Relaxed crystal structures

NbRuAs (P-62m), relaxed in PBEsol:
{"group": "P-62m", "cell": {"a": 6.352, "c": 3.89}, "sites": [["Nb", "3g", 0.585, 0, 0.5], ["Ru", "3f", 0.2499, 0, 0], ["As", "2c", "1/3", "2/3", 0], ["As", "1b", 0, 0, 0.5]]}

TiNb2Ru3As3 (Amm2), relaxed in PBEsol:
{"group": "Amm2", "cell": {"a": 3.837, "b": 11.062, "c": 6.34}, "sites": [["Ti", "2b", 0.5, 0, 0.585], ["Nb", "4e", 0.5, 0.2931, 0.7099], ["Ru", "2a", 0, 0, 0.2545], ["Ru", "4d", 0, 0.1246, 0.881], ["As", "4d", 0, 0.3349, 0.0054], ["As", "2b", 0.5, 0, 0.0013]]}

TiNbRu2As2 (P-4m2), relaxed in PBEsol:
{"group": "P-4m2", "cell": {"a": 4.153, "c": 5.867}, "sites": [["Ti", "1a", 0, 0, 0], ["Nb", "1c", 0.5, 0.5, 0.5], ["Ru", "2g", 0, 0.5, 0.2516], ["As", "1b", 0.5, 0.5, 0], ["As", "1d", 0, 0, 0.5]]}

NbRuAs (F-43m), relaxed in PBEsol:
{"group": "F-43m", "cell": {"a": 5.9}, "sites": [["Nb", "4a", 0, 0, 0], ["Ru", "4c", 0.25, 0.25, 0.25], ["As", "4b", 0.5, 0.5, 0.5]]}

ZrNbRu2As2 (P-4m2), relaxed in PBEsol:
{"group": "P-4m2", "cell": {"a": 4.222, "c": 5.972}, "sites": [["Zr", "1a", 0, 0, 0], ["Nb", "1c", 0.5, 0.5, 0.5], ["Ru", "2g", 0, 0.5, 0.2636], ["As", "1b", 0.5, 0.5, 0], ["As", "1d", 0, 0, 0.5]]}
